Relaxed structures: Im-3m Nb(110) on Fm-3m LaP(100)

12 cells of Nb(110) on 5 of LaP(100), with [001] along [01-3]; the film is strained by +2.7% and −3.2% in the plane and +0.0% along its normal. The learned potential PET-MAD placed the film on the substrate, for up to three pairs of terminations. DFT then relaxed up to 6 Å on each side of the interface, with the rest of the substrate held and the rest of the film rigid, and the same atoms of each slab alone.

The interface (La40Nb60P40), relaxed in r2SCAN+rVV10:
140
Lattice="4.2778 8.5556 0 -8.5556 4.2778 0 0 0 46.08" pbc="T T F"
P -0.001 0.009 6.637
P -4.279 4.287 6.637
P -0.001 4.287 6.637
P -4.279 8.565 6.637
P -0.001 8.565 6.637
La -2.137 2.151 6.688
La -6.415 6.429 6.688
La -2.137 6.429 6.688
La 2.141 6.429 6.688
La -2.137 10.707 6.688
La 0.003 0.008 9.632
P -2.145 2.144 9.599
La -4.275 4.286 9.632
La 0.003 4.286 9.632
P -6.423 6.421 9.599
P -2.145 6.422 9.599
P 2.133 6.421 9.599
La -4.275 8.564 9.632
La 0.003 8.564 9.632
P -2.145 10.699 9.599
P 0 0 12.612
La -2.139 2.139 12.612
P -4.278 4.278 12.612
P 0 4.278 12.612
La -6.417 6.417 12.612
La -2.139 6.417 12.612
La 2.139 6.417 12.612
P -4.278 8.556 12.612
P 0 8.556 12.612
La -2.139 10.694 12.612
La 0 0 15.637
P -2.139 2.139 15.637
La -4.278 4.278 15.637
La 0 4.278 15.637
P -6.417 6.417 15.637
P -2.139 6.417 15.637
P 2.139 6.417 15.637
La -4.278 8.556 15.637
La 0 8.556 15.637
P -2.139 10.694 15.637
P 0 0 18.662
La -2.139 2.139 18.662
P -4.278 4.278 18.662
P 0 4.278 18.662
La -6.417 6.417 18.662
La -2.139 6.417 18.662
La 2.139 6.417 18.662
P -4.278 8.556 18.662
P 0 8.556 18.662
La -2.139 10.694 18.662
La 0 0 21.686
P -2.139 2.139 21.686
La -4.278 4.278 21.686
La 0 4.278 21.686
P -6.417 6.417 21.686
P -2.139 6.417 21.686
P 2.139 6.417 21.686
La -4.278 8.556 21.686
La 0 8.556 21.686
P -2.139 10.694 21.686
La -2.138 2.136 24.57
P -0.014 4.278 24.633
La 2.147 6.375 24.617
La -2.144 6.453 24.619
P 0.016 8.552 24.632
P -4.254 4.287 24.709
La -6.43 6.407 24.683
P 4.256 8.542 24.709
La -2.122 10.699 24.683
P -4.277 8.553 24.807
La -0.234 4.217 27.462
La 0.243 8.601 27.461
La -4.281 4.481 27.606
La -4.265 12.616 27.606
La -4.273 8.549 27.767
P -6.703 6.456 28.114
P -1.843 10.64 28.113
P 1.873 6.09 28.222
P -1.864 6.729 28.221
P -2.134 2.131 28.447
Nb 0.072 1.296 30.192
Nb -4.338 2.964 30.192
Nb 1.514 4.007 30.167
Nb 0.005 6.408 30.207
Nb -1.503 8.809 30.166
Nb -5.675 5.681 30.338
Nb -2.869 11.413 30.338
Nb -1.456 3.619 30.442
Nb -2.891 5.959 30.38
Nb 2.902 6.857 30.381
Nb 1.467 9.197 30.441
Nb -4.273 8.546 30.618
Nb -2.133 2.13 32.62
Nb 0.732 2.497 32.554
Nb -6.411 4.268 32.625
Nb -3.577 4.561 32.642
Nb -0.688 5.001 32.643
Nb 2.139 5.375 32.634
Nb -2.128 7.439 32.633
Nb 0.699 7.813 32.643
Nb 3.588 8.254 32.643
Nb -0.72 10.317 32.554
Nb -4.988 7.116 32.679
Nb -3.556 9.976 32.679
Nb 0.006 1.059 34.929
Nb -4.272 3.198 34.929
Nb -1.42 3.554 34.929
Nb 1.432 3.911 34.929
Nb -5.698 5.693 34.929
Nb -2.846 6.05 34.929
Nb 0.006 6.406 34.929
Nb 2.858 6.763 34.929
Nb -4.272 8.545 34.929
Nb -1.42 8.902 34.929
Nb 1.432 9.258 34.929
Nb -2.846 11.397 34.929
Nb -2.134 2.127 37.27
Nb 0.718 2.484 37.27
Nb -6.412 4.266 37.27
Nb -3.56 4.623 37.27
Nb -0.708 4.979 37.27
Nb 2.144 5.336 37.27
Nb -4.986 7.118 37.27
Nb -2.134 7.474 37.27
Nb 0.718 7.831 37.27
Nb 3.57 8.188 37.27
Nb -3.56 9.97 37.27
Nb -0.708 10.326 37.27
Nb 0.005 1.056 39.499
Nb -4.273 3.195 39.499
Nb -1.421 3.551 39.499
Nb 1.431 3.908 39.499
Nb -5.699 5.69 39.499
Nb -2.847 6.046 39.499
Nb 0.005 6.403 39.499
Nb 2.857 6.759 39.499
Nb -4.273 8.542 39.499
Nb -1.421 8.898 39.499
Nb 1.431 9.255 39.499
Nb -2.847 11.394 39.499

The strained slab of Im-3m Nb(110) alone (Nb60), relaxed in r2SCAN+rVV10:
60
Lattice="4.2778 8.5556 0 -8.5556 4.2778 0 0 0 22.4" pbc="T T F"
Nb 0.012 1.042 6.631
Nb -4.268 3.182 6.629
Nb -1.418 3.54 6.629
Nb 1.438 3.891 6.629
Nb -5.695 5.678 6.63
Nb -2.84 6.033 6.63
Nb 0.007 6.393 6.631
Nb 2.862 6.748 6.63
Nb -4.271 8.533 6.631
Nb -1.415 8.886 6.627
Nb 1.431 9.244 6.628
Nb -2.846 11.379 6.629
Nb -2.129 2.118 8.862
Nb 0.724 2.475 8.863
Nb -6.407 4.256 8.863
Nb -3.554 4.613 8.863
Nb -0.703 4.971 8.863
Nb 2.15 5.327 8.864
Nb -4.981 7.108 8.863
Nb -2.128 7.464 8.863
Nb 0.722 7.823 8.863
Nb 3.575 8.179 8.863
Nb -3.556 9.961 8.864
Nb -0.702 10.316 8.862
Nb 0.012 1.053 11.203
Nb -4.265 3.192 11.203
Nb -1.414 3.549 11.203
Nb 1.438 3.905 11.203
Nb -5.691 5.688 11.203
Nb -2.84 6.044 11.203
Nb 0.012 6.4 11.203
Nb 2.864 6.757 11.203
Nb -4.265 8.539 11.203
Nb -1.414 8.896 11.203
Nb 1.438 9.252 11.203
Nb -2.84 11.391 11.203
Nb -2.128 2.121 13.544
Nb 0.724 2.478 13.544
Nb -6.406 4.26 13.544
Nb -3.554 4.617 13.544
Nb -0.702 4.973 13.544
Nb 2.15 5.33 13.544
Nb -4.98 7.112 13.544
Nb -2.128 7.469 13.544
Nb 0.724 7.825 13.544
Nb 3.576 8.182 13.544
Nb -3.554 9.964 13.544
Nb -0.702 10.32 13.544
Nb 0.011 1.05 15.773
Nb -4.266 3.189 15.773
Nb -1.415 3.545 15.773
Nb 1.437 3.902 15.773
Nb -5.692 5.684 15.773
Nb -2.841 6.041 15.773
Nb 0.011 6.397 15.773
Nb 2.863 6.754 15.773
Nb -4.267 8.536 15.773
Nb -1.415 8.893 15.773
Nb 1.437 9.249 15.773
Nb -2.841 11.388 15.773
